Relaxed structures from a DFT study of SiH2I2 adsorbed on Si(111), with one H on each top Si atom

They can include metastable forms and reference structures, such as a clean host or a free molecule. Learned potentials proposed many of the starting structures, and made any amorphous part.

A slab (H20I2Si55), relaxed in r2SCAN+rVV10 with the first 27 atoms held:
77
Lattice="11.531 0 0 -5.7655 9.9862 0 0 0 31" pbc="T T F"
H 1.922 1.11 5
H 5.766 1.11 5
H 9.609 1.11 5
H 0 4.438 5
H 3.844 4.438 5
H 7.687 4.438 5
H -1.922 7.767 5
H 1.922 7.767 5
H 5.766 7.767 5
Si 1.922 1.11 6.496
Si 5.766 1.11 6.496
Si 9.609 1.11 6.496
Si 0 4.438 6.496
Si 3.844 4.438 6.496
Si 7.687 4.438 6.496
Si -1.922 7.767 6.496
Si 1.922 7.767 6.496
Si 5.766 7.767 6.496
Si 0 0 7.28
Si 3.844 0 7.28
Si 7.687 0 7.28
Si -1.922 3.329 7.28
Si 1.922 3.329 7.28
Si 5.766 3.329 7.28
Si -3.844 6.657 7.28
Si 0 6.657 7.28
Si 3.844 6.657 7.28
Si 0.002 -0.001 9.63
Si 7.688 -0.001 9.627
Si -1.922 3.329 9.628
Si 1.922 3.329 9.629
Si 5.767 3.33 9.629
Si -3.845 6.658 9.632
Si 0 6.658 9.628
Si 3.846 6.656 9.63
Si -1.922 9.985 9.629
Si 0 2.219 10.414
Si 3.845 2.218 10.411
Si 7.688 2.217 10.413
Si -1.921 5.548 10.413
Si 1.922 5.548 10.414
Si 5.766 5.547 10.425
Si -3.842 8.877 10.425
Si 0.002 8.877 10.413
Si 3.845 8.876 10.414
Si 0 2.219 12.764
Si 3.845 2.218 12.76
Si 7.689 2.215 12.763
Si -1.921 5.547 12.763
Si 1.921 5.548 12.764
Si 5.766 5.546 12.781
Si -3.842 8.877 12.78
Si 0.004 8.877 12.763
Si 3.845 8.876 12.764
Si 1.924 1.116 13.527
Si 5.766 1.109 13.528
Si 9.611 1.107 13.528
Si 0 4.438 13.527
Si 3.839 4.434 13.528
Si 7.693 4.432 13.525
Si -1.913 7.765 13.525
Si 1.925 7.766 13.528
Si 5.764 7.768 13.534
H 1.925 1.143 15.022
H 5.764 1.11 15.025
H 9.612 1.107 15.024
H -0.001 4.439 15.023
H 3.817 4.419 15.022
H 7.708 4.413 15.02
H -1.891 7.762 15.02
H 1.925 7.766 15.024
H 5.747 7.777 15.028
H -2.729 6.014 16.724
I 5.752 5.44 17.579
I -3.763 8.941 17.579
Si -3.605 6.519 17.802
H -3.067 6.21 19.14

A slab (H20I2Si55), relaxed in r2SCAN+rVV10 with the first 27 atoms held:
77
Lattice="11.531 0 0 -5.7655 9.9862 0 0 0 31" pbc="T T F"
H 1.922 1.11 5
H 5.766 1.11 5
H 9.609 1.11 5
H 0 4.438 5
H 3.844 4.438 5
H 7.687 4.438 5
H -1.922 7.767 5
H 1.922 7.767 5
H 5.766 7.767 5
Si 1.922 1.11 6.496
Si 5.766 1.11 6.496
Si 9.609 1.11 6.496
Si 0 4.438 6.496
Si 3.844 4.438 6.496
Si 7.687 4.438 6.496
Si -1.922 7.767 6.496
Si 1.922 7.767 6.496
Si 5.766 7.767 6.496
Si 0 0 7.28
Si 3.844 0 7.28
Si 7.687 0 7.28
Si -1.922 3.329 7.28
Si 1.922 3.329 7.28
Si 5.766 3.329 7.28
Si -3.844 6.657 7.28
Si 0 6.657 7.28
Si 3.844 6.657 7.28
Si 0 0.002 9.631
Si 3.844 0 9.63
Si -1.921 3.328 9.631
Si 1.921 3.328 9.631
Si 5.766 3.326 9.627
Si -3.842 6.659 9.627
Si 0.001 6.658 9.629
Si 3.845 6.657 9.627
Si 1.922 9.985 9.629
Si 0 2.219 10.427
Si 3.844 2.219 10.417
Si 7.688 2.218 10.414
Si -1.921 5.548 10.414
Si 1.924 5.548 10.414
Si 5.769 5.546 10.406
Si -3.843 8.876 10.417
Si 0 8.876 10.418
Si 3.845 8.875 10.414
Si -0.001 2.22 12.785
Si 3.845 2.221 12.769
Si 7.686 2.217 12.765
Si 1.927 5.55 12.764
Si 5.771 5.545 12.752
Si -1.921 5.55 12.765
Si -3.845 8.875 12.769
Si 0 8.877 12.771
Si 3.845 8.871 12.764
Si 1.927 1.107 13.53
Si 5.765 1.109 13.533
Si 9.603 1.101 13.529
Si 0.004 4.447 13.529
Si 3.852 4.443 13.522
Si 7.689 4.437 13.525
Si -1.922 7.767 13.533
Si 1.923 7.766 13.531
Si 5.766 7.758 13.522
H 1.948 1.095 15.024
H 5.767 1.112 15.028
H 9.577 1.083 15.024
H 7.685 4.44 15.021
H 0.006 4.479 15.024
H 3.869 4.461 15.016
H 5.758 7.735 15.016
H -1.923 7.764 15.029
H 1.928 7.764 15.027
H -0.218 2.341 16.244
Si 0.346 2.019 17.568
I 2.518 3.107 17.749
I -5.255 9.581 17.75
H -0.513 2.51 18.664

A slab (H20I2Si55), relaxed in r2SCAN+rVV10 with the first 27 atoms held:
77
Lattice="11.531 0 0 -5.7655 9.9862 0 0 0 31" pbc="T T F"
H 1.922 1.11 5
H 5.766 1.11 5
H 9.609 1.11 5
H 0 4.438 5
H 3.844 4.438 5
H 7.687 4.438 5
H -1.922 7.767 5
H 1.922 7.767 5
H 5.766 7.767 5
Si 1.922 1.11 6.496
Si 5.766 1.11 6.496
Si 9.609 1.11 6.496
Si 0 4.438 6.496
Si 3.844 4.438 6.496
Si 7.687 4.438 6.496
Si -1.922 7.767 6.496
Si 1.922 7.767 6.496
Si 5.766 7.767 6.496
Si 0 0 7.28
Si 3.844 0 7.28
Si 7.687 0 7.28
Si -1.922 3.329 7.28
Si 1.922 3.329 7.28
Si 5.766 3.329 7.28
Si -3.844 6.657 7.28
Si 0 6.657 7.28
Si 3.844 6.657 7.28
Si 3.843 -0.001 9.627
Si 11.53 -0.001 9.63
Si -1.921 3.329 9.629
Si 1.923 3.329 9.628
Si 5.766 3.33 9.629
Si 0.001 6.658 9.628
Si 3.846 6.658 9.632
Si 7.686 6.656 9.63
Si 1.923 9.985 9.629
Si 0.002 2.219 10.414
Si 3.845 2.217 10.413
Si 7.687 2.218 10.412
Si -1.92 5.548 10.414
Si 1.923 5.548 10.413
Si 5.767 5.547 10.425
Si -3.843 8.876 10.414
Si 0 8.877 10.413
Si 3.844 8.877 10.425
Si 0.003 2.22 12.764
Si 3.845 2.215 12.764
Si 7.688 2.218 12.761
Si -1.919 5.548 12.764
Si 1.923 5.547 12.763
Si 5.768 5.546 12.781
Si -3.843 8.876 12.764
Si -0.002 8.877 12.764
Si 3.845 8.877 12.78
Si 1.923 1.108 13.528
Si 5.768 1.109 13.529
Si 9.611 1.116 13.527
Si 0.003 4.438 13.527
Si 3.842 4.432 13.526
Si 7.695 4.434 13.528
Si -1.921 7.766 13.529
Si 1.917 7.766 13.526
Si 5.771 7.768 13.534
H 1.923 1.108 15.024
H 5.771 1.111 15.025
H 9.61 1.142 15.022
H 0.005 4.439 15.023
H 3.827 4.414 15.02
H 7.718 4.419 15.023
H -1.921 7.766 15.025
H 1.895 7.762 15.02
H 5.787 7.777 15.028
H 2.736 6.016 16.742
I 5.792 5.449 17.587
I 3.772 8.947 17.586
Si 3.617 6.526 17.813
H 3.083 6.218 19.153

A slab (H20I2Si55), relaxed in r2SCAN+rVV10 with the first 27 atoms held:
77
Lattice="11.531 0 0 -5.7655 9.9862 0 0 0 31" pbc="T T F"
H 1.922 1.11 5
H 5.766 1.11 5
H 9.609 1.11 5
H 0 4.438 5
H 3.844 4.438 5
H 7.687 4.438 5
H -1.922 7.767 5
H 1.922 7.767 5
H 5.766 7.767 5
Si 1.922 1.11 6.496
Si 5.766 1.11 6.496
Si 9.609 1.11 6.496
Si 0 4.438 6.496
Si 3.844 4.438 6.496
Si 7.687 4.438 6.496
Si -1.922 7.767 6.496
Si 1.922 7.767 6.496
Si 5.766 7.767 6.496
Si 0 0 7.28
Si 3.844 0 7.28
Si 7.687 0 7.28
Si -1.922 3.329 7.28
Si 1.922 3.329 7.28
Si 5.766 3.329 7.28
Si -3.844 6.657 7.28
Si 0 6.657 7.28
Si 3.844 6.657 7.28
Si 0.001 0 9.628
Si 3.846 0.001 9.632
Si -1.922 3.328 9.627
Si 1.923 3.327 9.629
Si 5.765 3.328 9.63
Si -3.843 6.657 9.628
Si 0 6.659 9.629
Si 3.845 6.657 9.629
Si 1.921 9.985 9.63
Si 0 2.22 10.413
Si 3.844 2.219 10.425
Si 7.688 2.219 10.414
Si -1.921 5.546 10.413
Si 1.922 5.547 10.412
Si 5.767 5.548 10.414
Si -3.842 8.876 10.413
Si 0.001 8.875 10.425
Si 3.845 8.877 10.414
Si -0.002 2.22 12.763
Si 3.845 2.22 12.78
Si 7.689 2.218 12.764
Si -1.921 5.544 12.764
Si 1.923 5.547 12.76
Si 5.769 5.548 12.764
Si -3.842 8.876 12.763
Si 0.002 8.875 12.78
Si 3.847 8.877 12.764
Si 1.917 1.108 13.526
Si 5.771 1.11 13.534
Si 9.61 1.109 13.528
Si 0.003 4.438 13.529
Si 3.845 4.445 13.527
Si 7.689 4.436 13.529
Si -1.924 7.761 13.526
Si 1.93 7.762 13.527
Si 5.769 7.767 13.527
H 1.894 1.105 15.02
H 5.787 1.119 15.028
H 9.61 1.108 15.024
H 0.006 4.439 15.025
H 7.689 4.436 15.024
H 3.844 4.472 15.022
H -1.938 7.742 15.02
H 1.953 7.748 15.022
H 5.771 7.768 15.023
H -3.023 9.346 16.732
I 3.778 2.289 17.579
I 0.031 8.775 17.58
Si -2.143 9.854 17.805
H -2.679 9.546 19.145
